Relaxed structures: Fm-3m Pt(111) on R-3m B13C2(0001)

13 cells of Pt(111) on 3 of B13C2(0001), with [3-41] along [1-100]; the film is strained by −2.6% and −2.6% in the plane and +3.6% along its normal. The learned potential PET-MAD placed the film on the substrate, for up to three pairs of terminations. DFT then relaxed up to 6 Å on each side of the interface, with the rest of the substrate held and the rest of the film rigid, and the same atoms of each slab alone.

The interface (B117C18Pt78), relaxed in r2SCAN+rVV10:
213
Lattice="0 9.7759 0 -8.4662 -4.8879 0 0 0 38.4" pbc="T T F"
B -7.65 -2.092 6.929
B -3.637 -2.091 6.93
B -8.465 -0.681 6.941
B -2.821 -0.681 6.941
B -6.459 2.797 6.93
B -4.828 2.796 6.929
B -0.815 2.797 6.93
B -5.643 4.207 6.941
B -2.006 7.684 6.929
C -5.645 0.007 7.728
C -0.001 0.007 7.728
C -2.823 4.895 7.728
B -8.465 -3.346 7.836
B -6.974 -0.763 7.84
B -4.313 -0.762 7.843
B -1.33 -0.763 7.84
B -5.643 1.542 7.836
B -7.135 4.126 7.843
B -4.152 4.125 7.84
B -1.491 4.126 7.843
B -2.821 6.43 7.836
B -6.988 -2.478 8.468
B -4.3 -2.475 8.469
B -2.823 0.084 8.481
B -7.122 2.413 8.469
B -4.166 2.41 8.468
B -1.478 2.413 8.469
B -5.645 4.972 8.481
B -0.001 4.972 8.481
B -1.344 7.298 8.468
C -5.643 -3.249 8.795
C -2.821 1.639 8.795
C 0.001 6.527 8.795
B -7.549 -1.097 9.529
B -3.74 -1.096 9.527
B -1.905 -1.097 9.529
B -5.644 2.2 9.525
B 0 2.2 9.525
B -6.562 3.792 9.527
B -4.727 3.79 9.529
B -0.918 3.792 9.527
B -2.822 7.088 9.525
B -5.644 -3.234 10.237
B -2.822 1.653 10.237
B 0 6.541 10.237
B -6.555 -0.526 10.848
B -4.732 -0.525 10.845
B -0.911 -0.526 10.848
B -5.644 1.054 10.846
B 0 1.054 10.846
B -7.554 4.363 10.845
B -3.733 4.362 10.848
B -1.91 4.363 10.845
B -2.822 5.942 10.846
C -5.644 -3.259 11.653
C -2.822 1.629 11.653
C 0 6.517 11.653
B -7.012 -4.048 11.929
B -5.644 -1.679 11.929
B -7.098 0.84 11.929
B -4.19 0.84 11.929
B -1.454 0.84 11.929
B -2.822 3.209 11.929
B -4.276 5.728 11.929
B -1.368 5.728 11.929
B 0 8.097 11.929
B -7.098 -0.84 12.53
B -4.19 -0.84 12.53
B -1.454 -0.84 12.53
B -5.644 1.679 12.53
B 0 1.679 12.53
B -7.012 4.048 12.53
B -4.276 4.048 12.53
B -1.368 4.048 12.53
B -2.822 6.567 12.53
C -2.822 -1.629 12.806
C -5.644 3.259 12.806
C 0 3.259 12.806
B -7.56 -4.363 13.619
B -5.641 -1.051 13.615
B -6.547 0.523 13.607
B -4.734 0.525 13.607
B -0.908 0.525 13.603
B -8.463 3.845 13.603
B -2.821 3.84 13.604
B -3.732 5.409 13.61
B -1.917 5.413 13.594
B -8.442 -1.649 14.236
B -2.83 -1.618 14.232
B -5.641 3.262 14.243
B -6.564 -3.787 14.935
B -5.633 -2.215 14.912
B -7.552 1.105 14.903
B -3.736 1.102 14.906
B -1.916 1.118 14.875
B -8.452 2.679 14.895
B -2.83 2.686 14.896
B -4.735 5.974 14.903
B -0.902 6.001 14.866
C -8.438 -1.633 15.682
C -5.653 3.252 15.697
C -2.815 8.146 15.675
B -1.35 2.485 15.945
B -4.172 7.339 15.945
B -1.452 7.381 15.948
B -7.075 -2.42 15.984
B -8.458 -0.068 15.961
B -2.817 -0.051 15.959
B -7.008 2.472 16.012
B -4.283 2.468 15.98
B -5.655 4.83 15.965
B -1.337 0.809 16.523
B -8.461 3.353 16.547
B -1.474 5.663 16.499
B -7.105 -4.088 16.636
B -5.603 -1.583 16.579
B -6.993 0.759 16.557
B -4.282 0.769 16.583
B -2.82 3.331 16.567
B -4.185 5.643 16.57
C -5.629 -0.018 16.906
C -0.007 0.015 16.912
C -2.836 4.871 16.869
B -2.768 0.647 17.556
B -7.616 2.095 17.64
B -3.67 2.114 17.58
B -1.932 2.172 17.555
B -0.047 5.507 17.553
B -4.648 6.992 17.619
B -0.923 7.031 17.591
B -6.495 -2.693 17.664
B -5.649 5.423 17.666
B -2.39 5.398 18.227
B -5.894 -0.081 18.378
B -0.338 -0.109 18.371
Pt -2.848 7.277 19.044
Pt -5.918 3.985 19.302
Pt -7.251 -1.471 19.358
Pt -2.149 0.092 19.54
Pt -1.401 2.688 19.548
Pt -6.65 1.39 19.629
Pt -0.728 5.242 19.597
Pt -0.229 7.969 19.605
Pt -4.051 2.068 19.662
Pt -5.328 6.525 19.737
Pt -7.932 -4.03 19.922
Pt -4.68 -0.607 19.922
Pt -3.361 4.616 19.887
Pt -8.149 1.598 22.029
Pt -5.539 2.369 22.042
Pt -0.307 3.853 22.015
Pt -1.631 8.364 21.989
Pt -6.818 -2.888 22.138
Pt -4.202 -2.183 22.098
Pt -6.204 -0.267 22.105
Pt -3.569 0.492 22.114
Pt -0.987 1.221 22.125
Pt -2.909 3.108 22.121
Pt -7.486 4.202 22.084
Pt -4.897 4.981 22.116
Pt -2.249 5.756 22.067
Pt -8.385 -2.545 24.431
Pt -3.167 -1.067 24.402
Pt -0.581 -0.312 24.44
Pt -7.739 0.077 24.413
Pt -5.134 0.829 24.448
Pt -2.526 1.573 24.435
Pt -7.094 2.7 24.407
Pt -4.492 3.451 24.428
Pt -1.872 4.206 24.443
Pt -6.444 5.334 24.448
Pt -3.827 6.083 24.449
Pt -1.222 6.832 24.4
Pt -5.773 -1.798 24.462
Pt -8.016 -4.101 26.763
Pt -7.364 -1.469 26.763
Pt -4.76 -0.717 26.763
Pt -2.155 0.035 26.763
Pt -6.713 1.163 26.763
Pt -4.108 1.915 26.763
Pt -1.503 2.667 26.763
Pt -6.062 3.795 26.763
Pt -3.457 4.547 26.763
Pt -0.852 5.299 26.763
Pt -5.411 6.427 26.763
Pt -2.806 7.179 26.763
Pt -0.201 7.931 26.763
Pt -6.93 -2.974 29.101
Pt -4.325 -2.222 29.101
Pt -6.278 -0.342 29.101
Pt -3.673 0.41 29.101
Pt -1.068 1.162 29.101
Pt -8.232 1.538 29.101
Pt -5.627 2.29 29.101
Pt -3.022 3.042 29.101
Pt -0.417 3.794 29.101
Pt -7.581 4.17 29.101
Pt -4.976 4.922 29.101
Pt -2.371 5.674 29.101
Pt -1.72 8.306 29.101
Pt -8.451 -2.596 31.481
Pt -5.846 -1.844 31.481
Pt -3.241 -1.093 31.481
Pt -0.636 -0.34 31.481
Pt -7.8 0.036 31.481
Pt -5.195 0.787 31.481
Pt -2.59 1.54 31.481
Pt -7.149 2.667 31.481
Pt -4.544 3.42 31.481
Pt -1.939 4.171 31.481
Pt -6.498 5.3 31.481
Pt -3.893 6.051 31.481
Pt -1.288 6.803 31.481

The strained slab of Fm-3m Pt(111) alone (Pt78), relaxed in r2SCAN+rVV10:
78
Lattice="0 9.7759 0 -8.4662 -4.8879 0 0 0 25.6" pbc="T T F"
Pt -8.258 -2.533 6.909
Pt -5.654 -1.781 6.909
Pt -3.048 -1.029 6.909
Pt -7.607 0.099 6.909
Pt -5.002 0.851 6.909
Pt -2.397 1.603 6.909
Pt -6.956 2.731 6.909
Pt -4.351 3.483 6.909
Pt -1.746 4.235 6.909
Pt -6.305 5.363 6.909
Pt -3.7 6.115 6.909
Pt -1.095 6.867 6.91
Pt -0.444 9.499 6.91
Pt -7.544 -3.747 9.286
Pt -6.892 -1.115 9.287
Pt -4.287 -0.363 9.287
Pt -1.683 0.389 9.287
Pt -6.241 1.517 9.287
Pt -3.636 2.269 9.287
Pt -1.031 3.021 9.286
Pt -8.194 3.397 9.287
Pt -5.59 4.149 9.287
Pt -2.984 4.901 9.287
Pt -0.379 5.653 9.287
Pt -4.939 6.781 9.287
Pt -2.333 7.533 9.287
Pt -6.012 -2.162 11.643
Pt -3.407 -1.409 11.643
Pt -7.965 -0.282 11.643
Pt -5.361 0.471 11.643
Pt -2.756 1.223 11.643
Pt -0.151 1.975 11.643
Pt -7.314 2.351 11.643
Pt -4.709 3.103 11.643
Pt -2.104 3.855 11.643
Pt -6.663 4.983 11.643
Pt -4.058 5.735 11.643
Pt -1.453 6.487 11.643
Pt -0.802 9.119 11.643
Pt -7.829 -4.052 14.008
Pt -7.177 -1.42 14.008
Pt -4.573 -0.668 14.008
Pt -1.968 0.084 14.008
Pt -6.526 1.212 14.008
Pt -3.921 1.964 14.008
Pt -1.316 2.716 14.008
Pt -5.875 3.844 14.008
Pt -3.27 4.596 14.008
Pt -0.665 5.348 14.008
Pt -5.224 6.476 14.008
Pt -2.619 7.228 14.008
Pt -0.014 7.98 14.008
Pt -6.743 -2.925 16.346
Pt -4.138 -2.173 16.346
Pt -6.091 -0.293 16.346
Pt -3.486 0.459 16.346
Pt -0.881 1.211 16.346
Pt -8.045 1.587 16.346
Pt -5.44 2.339 16.346
Pt -2.835 3.091 16.346
Pt -0.23 3.843 16.346
Pt -7.394 4.219 16.346
Pt -4.789 4.971 16.346
Pt -2.184 5.723 16.346
Pt -1.533 8.355 16.346
Pt -8.264 -2.547 18.726
Pt -5.66 -1.795 18.726
Pt -3.055 -1.043 18.726
Pt -7.613 0.085 18.726
Pt -5.008 0.837 18.726
Pt -2.403 1.589 18.726
Pt -6.962 2.717 18.726
Pt -4.357 3.469 18.726
Pt -1.752 4.221 18.726
Pt -6.311 5.349 18.726
Pt -3.706 6.101 18.726
Pt -1.101 6.853 18.726
Pt -0.45 9.485 18.726

The interface (B117C18Pt78), relaxed in r2SCAN+rVV10:
213
Lattice="0 9.7759 0 -8.4662 -4.8879 0 0 0 38.4" pbc="T T F"
B -4.648 -0.583 6.816
B -7.47 4.305 6.816
B -1.826 4.305 6.816
B -7.858 -1.979 7.341
B -3.878 -2.015 7.279
B -3.017 -0.52 7.274
B -6.7 2.873 7.279
B -5.036 2.909 7.341
B -1.056 2.873 7.279
B -5.839 4.368 7.274
B -0.195 4.368 7.274
B -2.214 7.797 7.341
C -5.665 0.011 7.799
C -0.021 0.011 7.799
C -2.843 4.899 7.799
B -7.072 -0.683 8.155
B -1.428 -0.683 8.155
B -5.765 1.576 8.152
B -0.121 1.576 8.152
B -4.25 4.205 8.155
B -2.943 6.464 8.152
B -4.373 -0.735 8.52
B -7.195 4.153 8.52
B -1.551 4.153 8.52
B -7.085 -2.428 8.784
B -4.263 2.46 8.784
B -1.441 7.348 8.784
B -4.346 -2.479 8.941
B -2.85 0.115 8.941
B -7.168 2.409 8.941
B -1.523 2.409 8.941
B -5.672 5.003 8.941
B -0.028 5.003 8.941
C -5.748 -3.198 9.184
C -2.926 1.69 9.184
C -0.104 6.577 9.184
B -7.565 -1.067 9.904
B -1.92 -1.067 9.904
B -5.679 2.196 9.904
B -0.035 2.196 9.904
B -4.742 3.821 9.904
B -2.857 7.084 9.904
B -3.717 -1.113 10.006
B -6.539 3.775 10.006
B -0.895 3.775 10.006
B -5.743 -3.188 10.627
B -2.921 1.7 10.627
B -0.099 6.588 10.627
B -6.537 -0.515 11.251
B -4.751 -0.515 11.251
B -0.893 -0.515 11.251
B -5.644 1.031 11.251
B 0 1.031 11.251
B -7.573 4.372 11.251
B -3.715 4.372 11.251
B -1.929 4.372 11.251
B -2.822 5.919 11.251
C -5.644 -3.259 12.043
C -2.822 1.629 12.043
C 0 6.517 12.043
B -7.012 -4.048 12.319
B -5.644 -1.679 12.319
B -7.098 0.84 12.319
B -4.19 0.84 12.319
B -1.454 0.84 12.319
B -2.822 3.209 12.319
B -4.276 5.728 12.319
B -1.368 5.728 12.319
B 0 8.097 12.319
B -7.098 -0.84 12.92
B -4.19 -0.84 12.92
B -1.454 -0.84 12.92
B -5.644 1.679 12.92
B 0 1.679 12.92
B -7.012 4.048 12.92
B -4.276 4.048 12.92
B -1.368 4.048 12.92
B -2.822 6.567 12.92
C -2.822 -1.629 13.196
C -5.644 3.259 13.196
C 0 3.259 13.196
B -7.57 -4.365 13.996
B -5.648 -1.039 13.992
B -6.554 0.525 13.995
B -4.739 0.524 13.998
B -0.915 0.529 13.998
B -2.823 3.852 14.001
B -3.734 5.419 13.994
B -1.922 5.415 13.99
B -0.005 8.735 13.99
B -2.827 -1.621 14.624
B -5.647 3.257 14.616
B -0.011 3.259 14.63
B -6.57 -3.775 15.303
B -5.66 -2.196 15.292
B -7.562 1.101 15.286
B -3.713 1.124 15.278
B -1.899 1.112 15.309
B -2.816 2.7 15.315
B -4.75 6.014 15.271
B -0.913 5.991 15.284
B -0.008 7.568 15.272
C -2.829 -1.617 16.072
C -5.644 3.268 16.052
C -0.01 3.26 16.083
B -7.003 2.484 16.327
B -4.287 2.487 16.349
B -1.464 7.36 16.348
B -7.111 -2.402 16.377
B -4.206 -2.392 16.354
B -2.808 -0.041 16.371
B -1.363 2.47 16.394
B -5.654 4.831 16.351
B -0.009 4.834 16.362
B -4.316 0.797 16.947
B -4.171 5.668 16.942
B -5.657 -1.531 16.955
B -6.982 0.792 16.951
B -1.338 0.785 16.979
B -8.464 3.341 16.95
B -2.846 3.354 16.992
B -7.137 5.653 16.969
B -1.473 5.665 16.951
C -5.638 0.02 17.225
C -2.833 4.922 17.246
C -0.012 9.766 17.283
B -7.55 2.16 17.926
B -5.663 5.48 17.948
B -0.848 7.031 17.929
B -6.551 -2.771 18.013
B -4.767 -2.745 17.966
B -2.85 0.529 18.024
B -8.429 0.627 17.999
B -3.765 2.186 17.986
B -1.963 2.2 18.033
Pt -4.939 0.459 19.247
Pt -3.467 5.62 19.271
Pt -0.159 9.196 19.413
Pt -2.818 -1.327 19.47
Pt -7.896 -2.88 19.738
Pt -1.532 3.729 19.712
Pt -7.5 -0.226 19.806
Pt -6.773 2.367 19.847
Pt -5.349 -2.058 19.906
Pt -4.165 3.036 19.868
Pt -6.061 4.924 19.92
Pt -1.056 6.492 19.946
Pt -2.075 1.159 19.966
Pt -4.36 -0.991 22.111
Pt -3.073 4.284 22.101
Pt -2.459 6.902 22.131
Pt -6.977 -1.774 22.179
Pt -1.769 -0.294 22.157
Pt -6.312 0.855 22.152
Pt -3.735 1.598 22.19
Pt -1.119 2.37 22.207
Pt -8.292 2.753 22.174
Pt -5.667 3.484 22.241
Pt -0.472 4.993 22.2
Pt -7.649 5.358 22.162
Pt -5.011 6.133 22.178
Pt -6.614 -3.282 24.526
Pt -5.964 -0.655 24.506
Pt -3.362 0.104 24.502
Pt -0.762 0.859 24.523
Pt -7.913 1.235 24.526
Pt -5.313 1.976 24.532
Pt -2.713 2.75 24.523
Pt -0.101 3.487 24.536
Pt -7.267 3.868 24.522
Pt -4.65 4.629 24.525
Pt -2.05 5.37 24.498
Pt -4.003 7.253 24.502
Pt -1.405 8.002 24.509
Pt -8.203 -2.926 26.85
Pt -5.598 -2.174 26.85
Pt -2.993 -1.422 26.85
Pt -7.551 -0.294 26.85
Pt -4.947 0.458 26.85
Pt -2.341 1.21 26.85
Pt -6.9 2.338 26.85
Pt -4.295 3.09 26.85
Pt -1.69 3.842 26.85
Pt -6.249 4.97 26.85
Pt -3.644 5.722 26.85
Pt -1.039 6.474 26.85
Pt -0.388 9.106 26.85
Pt -7.768 -4.431 29.188
Pt -7.117 -1.799 29.188
Pt -4.512 -1.047 29.188
Pt -1.907 -0.295 29.188
Pt -6.465 0.833 29.188
Pt -3.86 1.585 29.188
Pt -1.255 2.337 29.188
Pt -8.419 2.713 29.188
Pt -5.814 3.465 29.188
Pt -3.209 4.217 29.188
Pt -0.604 4.969 29.188
Pt -5.163 6.097 29.188
Pt -2.558 6.849 29.188
Pt -6.685 -3.301 31.568
Pt -6.034 -0.669 31.568
Pt -3.428 0.083 31.568
Pt -0.824 0.835 31.568
Pt -7.987 1.211 31.568
Pt -5.382 1.963 31.568
Pt -2.777 2.715 31.568
Pt -0.172 3.467 31.568
Pt -7.336 3.843 31.568
Pt -4.731 4.595 31.568
Pt -2.126 5.347 31.568
Pt -4.08 7.227 31.568
Pt -1.475 7.979 31.568

The interface (B117C18Pt78), relaxed in r2SCAN+rVV10:
213
Lattice="0 9.7759 0 -8.4662 -4.8879 0 0 0 38.4" pbc="T T F"
C -5.641 -0.007 6.908
C -8.463 4.881 6.908
C -2.819 4.881 6.908
B -8.464 -3.412 7.227
B -4.356 -0.751 7.22
B -6.923 -0.748 7.229
B -5.642 1.476 7.227
B -7.178 4.137 7.22
B -4.101 4.139 7.229
B -1.534 4.137 7.22
B -2.82 6.364 7.227
B -1.279 9.027 7.229
B -7.027 -2.465 7.688
B -8.464 0.022 7.684
B -2.82 0.022 7.684
C -8.462 1.62 7.701
C -2.818 1.62 7.701
B -7.076 2.425 7.681
B -4.205 2.423 7.688
B -1.432 2.425 7.681
B -5.642 4.91 7.684
C -5.64 6.508 7.701
B -4.254 7.313 7.681
B -1.383 7.31 7.688
B -7.586 -1.128 8.739
B -3.703 -1.128 8.738
B -5.645 2.237 8.739
B -0.001 2.237 8.739
B -6.525 3.76 8.738
B -4.764 3.76 8.739
B -0.881 3.76 8.738
B -2.823 7.125 8.739
B -1.942 8.648 8.739
B -5.652 -3.246 9.171
B -2.83 1.642 9.171
B -0.008 6.53 9.171
B -6.528 -0.51 9.969
B -4.755 -0.51 9.968
B -0.884 -0.51 9.969
B -5.643 1.02 9.971
B 0.001 1.02 9.971
B -7.577 4.378 9.968
B -3.706 4.378 9.969
B -1.933 4.378 9.968
B -2.821 5.908 9.971
C -5.645 -3.258 10.638
C -2.823 1.63 10.638
C -0.001 6.518 10.638
B -7.012 -4.048 11.013
B -5.644 -1.679 11.013
B -7.098 0.84 11.013
B -4.19 0.84 11.013
B -1.454 0.84 11.013
B -2.822 3.209 11.013
B -4.276 5.728 11.013
B -1.368 5.728 11.013
B 0 8.097 11.013
B -7.098 -0.84 11.613
B -4.19 -0.84 11.613
B -1.454 -0.84 11.613
B -5.644 1.679 11.613
B 0 1.679 11.613
B -7.012 4.048 11.613
B -4.276 4.048 11.613
B -1.368 4.048 11.613
B -2.822 6.567 11.613
C -2.822 -1.629 11.889
C -5.644 3.259 11.889
C 0 3.259 11.889
B -7.573 -4.372 12.681
B -5.644 -1.031 12.681
B -6.537 0.516 12.681
B -4.751 0.515 12.681
B -0.893 0.515 12.681
B -2.822 3.857 12.681
B -3.715 5.403 12.681
B -1.929 5.403 12.681
B 0 8.745 12.681
B -2.822 -1.629 13.326
B -5.644 3.259 13.326
B 0 3.259 13.326
B -5.652 -2.259 13.924
B -6.579 -3.796 14.008
B -7.559 1.093 14.008
B -3.747 1.126 13.981
B -1.934 1.141 13.95
B -8.453 2.658 13.979
B -2.822 2.708 14.005
B -4.721 5.971 14.003
B -0.912 5.978 14.01
C -2.809 -1.619 14.759
C -5.64 3.279 14.77
C 0.001 3.267 14.761
B -7.116 -2.431 15.028
B -2.839 -0.023 15.004
B -6.996 2.456 15.042
B -4.274 2.478 15.05
B -4.174 7.336 15.001
B -1.439 7.348 15.04
B -1.372 2.502 15.052
B -0.002 4.836 15.069
B -5.663 4.856 15.088
B -5.64 -1.567 15.512
B -1.37 0.813 15.594
B -7.171 -4.091 15.738
B -6.975 0.75 15.713
B -4.307 0.775 15.676
B -8.443 3.323 15.661
B -2.83 3.351 15.72
B -4.175 5.682 15.739
B -1.471 5.671 15.722
C -5.626 -0.046 16.062
C -0.059 -0.009 16.092
C -2.834 4.911 16.233
B -4.735 -2.648 16.647
B -2.815 0.641 16.63
B -6.509 -2.674 16.664
B -8.45 0.608 16.689
B -7.529 2.127 16.698
B -3.723 2.15 16.696
B -1.931 2.162 16.685
B -5.693 5.518 16.737
B -0.843 7.022 16.669
B -5.526 -1.063 17.25
B -0.961 -0.021 17.367
B -2.586 -0.549 17.79
B -2.883 4.88 17.774
B -1.665 7.865 17.826
B -3.805 -1.766 17.936
B -4.736 2.778 17.887
B -5.775 4.294 17.935
B -6.504 2.656 17.952
B -6.856 -2.159 18.222
B -1.24 2.238 18.215
B -0.121 4.894 18.213
Pt -5.677 -0.871 19.401
Pt -0.543 0.588 19.389
Pt -4.286 4.368 19.404
Pt -8.351 -1.645 19.523
Pt -1.78 5.146 19.476
Pt -6.346 -3.537 19.686
Pt -7.652 1.036 19.738
Pt -5.107 1.746 19.664
Pt -7.034 3.701 19.695
Pt -3.73 6.979 19.714
Pt -3.139 -0.135 19.838
Pt -1.153 7.769 19.832
Pt -2.467 2.438 19.86
Pt -7.934 -3.195 22.003
Pt -5.328 -2.453 22.042
Pt -7.273 -0.578 22.003
Pt -3.37 5.416 22.003
Pt -4.723 0.185 22.053
Pt -6.638 2.093 22.142
Pt -4.045 2.822 22.117
Pt -1.4 3.577 22.087
Pt -5.955 4.709 22.086
Pt -0.772 6.187 22.086
Pt -0.1 8.871 22.095
Pt -2.073 0.934 22.151
Pt -2.733 8.066 22.157
Pt -6.915 -2.087 24.394
Pt -4.318 -1.347 24.428
Pt -6.269 0.532 24.425
Pt -1.04 2.041 24.44
Pt -3.013 3.915 24.434
Pt -0.401 4.663 24.415
Pt -7.558 5.059 24.43
Pt -4.957 5.804 24.429
Pt -2.358 6.536 24.427
Pt -1.701 -0.596 24.457
Pt -3.668 1.284 24.456
Pt -8.22 2.412 24.456
Pt -5.618 3.177 24.479
Pt -6.542 -3.628 26.77
Pt -5.891 -0.996 26.77
Pt -3.286 -0.244 26.77
Pt -0.681 0.508 26.77
Pt -7.844 0.884 26.77
Pt -5.239 1.636 26.77
Pt -2.634 2.388 26.77
Pt -0.029 3.14 26.77
Pt -7.193 3.516 26.77
Pt -4.588 4.268 26.77
Pt -1.983 5.02 26.77
Pt -3.937 6.9 26.77
Pt -1.332 7.652 26.77
Pt -8.061 -3.253 29.108
Pt -5.456 -2.501 29.108
Pt -7.41 -0.621 29.108
Pt -4.805 0.131 29.108
Pt -2.2 0.883 29.108
Pt -6.758 2.011 29.108
Pt -4.153 2.763 29.108
Pt -1.548 3.515 29.108
Pt -6.107 4.643 29.108
Pt -3.502 5.395 29.108
Pt -0.897 6.147 29.108
Pt -2.851 8.027 29.108
Pt -0.246 8.779 29.108
Pt -6.978 -2.123 31.488
Pt -4.373 -1.371 31.488
Pt -1.768 -0.619 31.488
Pt -6.326 0.509 31.488
Pt -3.721 1.261 31.488
Pt -1.117 2.013 31.488
Pt -8.28 2.389 31.488
Pt -5.675 3.141 31.488
Pt -3.07 3.893 31.488
Pt -0.465 4.645 31.488
Pt -7.629 5.021 31.488
Pt -5.024 5.773 31.488
Pt -2.419 6.525 31.488
